Relaxed structures: amorphous Ga51Ge29W20 oxide

A learned potential made each cell by melting and quenching, and DFT then relaxed it at 0 K.

A cell of the glass, with its volume free (Ga18Ge10O68W7), relaxed in r2SCAN+rVV10:
103
Lattice="11.8462 0 0 0 11.8462 0 0 0 11.8462" pbc="T T T"
Ga 7.093 5.602 0.135
O 5.384 6.382 0.13
O 11.001 8.995 0.342
O 8.579 6.487 0.617
O 0.629 4.417 0.694
O 2.492 1.718 0.816
O 10.989 1.55 0.914
W 1.969 5.558 1.07
O 0.993 7.098 1.063
O 6.313 11.634 1.346
Ga 8.266 2.889 1.368
O 7.005 4.28 1.413
O 3.324 10.607 1.45
Ga 1.96 0.127 1.576
Ga 11.41 3.153 1.576
O 9.753 4.076 1.652
Ge 11.531 8.118 1.681
Ga 5.153 10.34 1.76
Ge 9.298 5.766 2.031
O 3.205 6.975 2.103
Ga 3.248 2.655 2.204
O 2.78 4.457 2.284
O 10.648 6.768 2.444
O 0.559 11.188 2.433
Ga 6.134 1.042 2.615
O 5.478 8.672 2.625
O 5.006 2.595 2.655
O 7.531 2.228 2.917
Ga 6.284 3.944 3.087
O 5.408 5.69 3.234
W 4.547 7.239 3.207
O 0.108 8.818 3.24
O 0.037 3.096 3.301
O 2.377 1.464 3.362
O 8.282 5.599 3.464
O 5.204 11.665 3.737
W 0.657 10.673 4.214
Ge 0.994 2.055 4.282
O 2.301 10.305 4.543
O 3.818 7.673 4.781
O 0.287 0.531 4.863
O 6.459 3.838 4.932
Ga 11.41 7.956 4.909
Ge 8.539 6.32 5.072
O 9.658 7.632 5.098
O 6.959 7.19 5.286
O 6.807 10.127 5.416
Ge 5.568 11.393 5.408
O 0.933 6.938 5.458
O 11.533 9.752 5.458
O 1.36 3.042 5.648
O 4.06 2.729 5.873
O 6.396 1.047 5.956
Ga 2.492 7.435 6.119
W 5.737 2.764 6.173
O 8.844 5.075 6.198
Ge 6.805 8.621 6.259
O 4.322 11.148 6.57
O 3.559 6.088 6.967
O 5.309 8.46 7.199
Ge 0.764 3.011 7.278
O 11.523 4.323 7.489
O 8.067 8.714 7.513
O 2.54 8.66 7.56
O 0.398 1.346 7.69
O 6.038 3.538 7.746
Ga 9.803 4.715 7.722
Ga 3.992 9.819 7.713
Ga 5.098 6.681 8.069
O 2.186 3.534 8.211
Ge 2.729 5.152 8.303
O 6.889 6.312 8.269
O 8.773 3.704 8.76
Ga 7.195 4.501 8.834
O 9.504 6.396 8.779
O 1.624 6.312 8.979
O 4.274 1.829 9.092
O 4.314 5.114 9.101
W 8.46 7.801 9.052
Ge 0.221 0.769 9.342
Ga 2.477 7.875 9.31
O 3.569 10.386 9.425
O 4.373 7.705 9.49
O 0.006 10.897 9.524
O 9.653 8.93 9.709
O 10.75 1.719 9.972
O 1.713 1.458 10.083
O 7.209 7.891 10.389
W 3.457 1.725 10.594
O 6.548 4.578 10.554
Ga 10.707 10.133 10.78
Ga 4.683 4.876 10.895
O 2.247 8.701 10.918
Ga 5.437 7.939 10.978
O 4.161 0.193 11.228
W 3.146 10.279 11.241
Ge 9.89 1.188 11.421
O 2.904 5.616 11.433
O 9.528 11.35 11.374
O 4.106 3.232 11.463
O 8.433 2.114 11.63
O 1.64 11.153 11.649
O 4.854 9.428 11.831

A cell of the glass, with its volume free (Ga18Ge10O68W7), relaxed in r2SCAN+rVV10:
103
Lattice="11.0853 0 0 0 11.0853 0 0 0 11.0853" pbc="T T T"
O 2.937 10.453 0.177
O 0.927 8.611 0.415
W 2.908 8.682 0.362
O 9.213 9.99 0.479
O 7.065 0.67 0.592
O 9.168 4.275 0.557
Ge 8.798 0.616 0.732
Ge 3.76 2.909 0.668
O 1.609 5.442 0.661
Ga 0.368 6.809 0.706
O 9.645 7.289 0.709
O 0.475 0.143 0.892
O 4.732 8.797 0.928
O 7.117 8.15 0.954
O 6.687 5.554 1.178
O 4.503 1.543 1.404
Ge 7.89 4.429 1.727
Ga 8.894 8.632 1.831
Ga 6.243 1.637 1.881
O 2.726 7.548 1.912
O 3.317 3.852 2.225
Ge 1.818 4.936 2.295
O 9.161 1.186 2.361
O 6.847 3.234 2.377
W 5.843 8.848 2.386
O 0.484 3.787 2.584
Ga 0.552 10.743 2.626
O 0.278 6.621 2.655
O 7.516 9.706 2.792
O 10.149 9.714 2.976
O 8.801 4.891 3.155
O 5.615 7.401 3.241
O 1.813 9.465 3.152
O 4.849 10.07 3.395
Ga 8.275 0.183 3.605
Ge 9.875 6.154 3.582
O 8.938 7.646 3.622
O 2.387 5.825 3.72
W 1.954 7.736 3.734
O 0.836 0.994 3.798
O 6.578 0.984 3.767
Ge 0.576 2.679 3.914
Ga 3.799 3.338 3.998
O 3.903 1.557 4.145
Ge 5.073 0.363 4.503
Ga 9.844 9.049 4.698
O 2.047 3.348 4.756
O 0.444 7.972 4.84
O 5.122 4.293 4.889
O 10.339 2.768 5.081
O 3.1 7.893 5.093
O 10.439 5.618 5.166
O 9.185 10.917 5.151
O 6.436 9.208 5.383
O 7.985 4.686 6.103
O 4.958 0.096 6.242
Ga 10.167 1.148 6.199
O 6.239 6.513 6.159
W 6.215 4.544 6.316
Ga 9.821 4.184 6.371
O 9.541 8.354 6.41
Ga 10.826 6.981 6.469
O 6.56 2.665 6.596
Ga 2.024 2.852 6.557
O 1.001 1.344 6.711
W 6.127 8.219 6.761
O 1.665 9.552 6.888
O 3.758 2.727 6.997
Ga 2.674 8.093 6.989
O 0.795 4.098 7.093
O 9.136 2.439 7.202
O 1.39 6.783 7.368
O 10.478 10.819 7.387
Ge 4.283 1.137 7.532
O 4.451 8.331 7.451
O 10.148 5.642 7.712
Ga 9.097 9.624 7.791
Ge 1.243 10.968 7.768
O 5.443 4.76 7.925
O 7.356 8.708 7.962
O 8.031 0.193 8.072
W 7.428 1.865 8.072
O 2.947 0.425 8.378
O 5.675 1.382 8.6
W 0.825 5.157 8.683
O 2.599 5.064 9.027
O 9.942 8.861 9.269
O 7.823 3.013 9.379
Ga 4.441 5.143 9.516
O 0.822 10.96 9.512
O 0.007 3.803 9.56
O 7.843 6.45 9.68
O 0.098 6.464 9.842
Ga 9.438 7.201 9.889
O 2.935 7.976 9.877
O 5.162 6.679 10.168
Ga 9.516 3.16 10.304
O 9.675 1.379 10.527
Ga 10.848 9.885 10.641
O 4.759 3.811 10.692
Ga 1.797 0.764 10.832
O 2.264 2.472 10.979
Ge 6.7 6.717 10.98

A cell of the glass, with its volume free (Ga16Ge10O65W7), relaxed in r2SCAN+rVV10:
98
Lattice="11.0681 0 0 0 11.0681 0 0 0 11.0681" pbc="T T T"
Ga 5.696 7.308 0.116
O 7.429 0.227 0.153
O 8.742 4.338 0.315
O 5.879 5.593 0.627
O 9.519 7.48 0.723
Ga 10.369 3.862 0.764
W 6.441 1.517 0.872
O 6.069 8.971 0.87
O 10.508 10.024 0.924
O 1.519 7.538 1.138
O 4.926 0.567 1.16
O 3.219 4.371 1.156
O 10.506 2.125 1.437
Ge 4.843 4.697 1.674
O 0.473 4.956 1.707
W 11.066 0.467 1.778
O 5.673 3.21 2.032
Ga 5.007 9.944 2.067
O 7.505 1.629 2.33
Ge 9.421 7.709 2.453
O 3.666 8.821 2.502
O 1.614 0.275 2.555
O 8.436 9.068 2.767
O 9.416 6.025 2.943
O 4.78 5.818 3.201
W 0.551 6.038 3.168
O 11.043 7.831 3.226
O 10.121 0.339 3.3
Ga 6.975 2.973 3.548
O 6.011 10.393 3.541
O 2.244 6.304 3.565
Ga 3.694 7.449 3.596
O 7.299 4.878 3.693
O 8.938 3.04 4.041
Ge 7.223 9.294 4.041
O 6.556 7.657 4.1
O 3.631 0.891 4.193
Ge 1.927 0.864 4.296
O 0.869 2.264 4.301
Ga 9.091 4.855 4.397
Ge 6.15 5.986 4.389
Ga 10.178 1.822 4.527
O 0.012 5.02 4.52
O 5.725 2.956 4.83
O 8.111 10.036 5.333
O 3.95 7.485 5.409
Ga 4.671 1.671 5.457
O 1.278 10.815 5.455
O 5.983 5.645 6.052
O 8.879 5.35 6.171
O 9.958 1.292 6.339
O 3.242 2.659 6.414
O 0.36 6.976 6.521
O 7.623 2.774 6.596
O 5.437 0.73 6.82
Ga 0.271 0.067 6.929
Ga 6.978 4.426 6.956
Ge 8.435 9.646 7.016
O 3.19 5.54 7.112
Ge 10.37 5.714 7.126
W 3.736 7.594 7.236
O 3.96 9.445 7.232
O 10.205 9.576 7.151
O 7.574 8.194 7.31
Ge 8.566 1.662 7.452
O 0.112 4.222 7.538
W 3.615 3.899 7.646
O 7.984 0.08 7.87
O 5.344 3.793 7.9
Ga 0.292 8.207 7.918
Ge 4.822 10.772 8.033
O 5.078 7.132 8.186
O 1.295 10.04 8.167
O 2.264 7.71 8.347
O 0.724 1.294 8.397
O 9.777 6.738 8.489
O 7.537 5.083 8.63
Ga 7.912 6.945 8.626
Ga 11.027 2.937 8.803
O 3.532 0.694 8.945
O 9.135 2.542 8.94
O 2.892 3.486 9.246
O 5.69 10.121 9.321
W 1.941 0.037 9.536
O 8.857 9.523 9.736
Ga 7.868 3.798 9.928
O 0.329 8.328 9.86
O 1.705 5.925 10.071
O 7.09 7.657 10.072
O 2.509 9.607 10.369
Ga 7.072 9.596 10.374
O 6.492 2.684 10.508
O 0.507 3.501 10.473
W 2.132 7.607 10.594
Ga 2.165 4.3 10.765
O 3.895 7.39 10.793
Ge 9.99 8.807 10.78
O 1.166 0.744 11.001

A cell of the glass, with its volume free (Ga18Ge10O68W7), relaxed in r2SCAN+rVV10:
103
Lattice="11.4645 0 0 0 11.4645 0 0 0 11.4645" pbc="T T T"
O 2.622 8.641 0.154
W 3 4.035 0.258
O 11.431 0.084 0.401
Ga 4.752 1.031 0.372
Ga 8.865 8.064 0.454
Ge 7.401 4.998 0.589
O 6.402 1.925 0.721
O 7.471 6.765 0.659
W 7.415 0.416 0.911
O 8.935 1.826 0.923
O 5.825 10.964 0.875
O 8.972 9.939 0.953
O 10.476 3.848 1.284
O 3.497 1.838 1.406
O 0.144 9 1.451
Ge 10.565 10.527 1.464
Ga 1.994 9.265 1.779
O 0.523 6.048 1.947
O 2.679 10.875 1.854
O 2.801 4.247 2.041
O 7.723 4.173 2.115
Ge 9.179 3.104 2.182
O 9.523 7.459 2.156
O 5.033 6.111 2.361
Ge 11.307 7.523 2.503
Ge 2.576 0.96 2.616
O 7.796 0.308 2.692
O 1.035 1.774 2.732
O 1.894 7.951 3.011
Ga 1.681 5.254 3.095
O 10.54 11.01 3.122
O 9.812 2.594 3.725
Ge 0.133 2.655 3.941
O 7.212 6.738 3.914
Ga 8.887 10.874 3.927
W 5.465 6.495 3.982
Ga 8.854 7.728 4.05
O 3.394 0.829 4.173
O 0.633 4.269 4.235
O 10.841 7.891 4.165
O 2.985 5.897 4.325
O 8.104 9.328 4.278
Ga 2.617 8.001 4.703
O 4.568 7.968 4.651
O 2.29 9.778 5.065
O 5.287 5.072 5.181
O 3.066 3.162 5.421
O 9.125 0.345 5.527
O 0.282 1.736 5.473
Ge 3.24 11.127 5.457
Ge 3.563 4.791 5.613
O 9.255 6.924 5.842
O 4.907 10.567 5.895
O 1.432 7.26 5.964
Ga 11.039 7.63 5.994
O 6.748 8.086 6.5
W 10.259 1.264 6.554
O 11.096 9.239 6.822
O 2.7 0.513 6.925
Ga 2.344 2.415 6.897
W 5.421 9.176 6.988
O 9.401 2.628 7.12
O 3.233 5.304 7.246
Ga 8.131 7.057 7.328
O 4.013 8.258 7.479
Ga 1.948 6.526 7.553
O 0.847 3.055 7.765
O 10.787 0.283 7.948
O 0.138 6.216 7.967
O 8.541 10.141 7.991
Ge 10.11 9.419 8.222
O 3.442 2.42 8.409
O 9.005 5.16 8.362
O 9.512 7.681 8.442
O 6.481 3.18 8.528
O 5.932 9.969 8.495
O 6.889 6.42 8.617
Ga 3.106 0.551 8.906
O 2.078 7.425 9.148
Ga 7.278 4.625 9.183
Ga 5.014 2.616 9.324
W 10.352 5.945 9.267
O 3.089 10.153 9.276
Ge 0.713 2.69 9.455
Ga 7.562 10.158 9.51
O 1.423 0.956 9.558
O 10.844 9.78 9.766
O 11.119 4.398 9.913
Ga 11.262 0.078 10.023
O 4.657 0.837 9.993
O 10.625 1.939 9.978
W 3.216 8.518 9.969
O 4.872 7.921 10.183
Ga 6.52 7.103 10.38
O 7.641 8.607 10.491
O 7.896 0.114 10.592
O 8.442 4.241 10.772
O 6.146 5.204 10.778
O 10.045 6.861 10.801
O 1.611 3.179 10.928
O 4.484 3.291 11.006
O 2.984 5.617 11.061
Ga 9.913 3.133 11.151
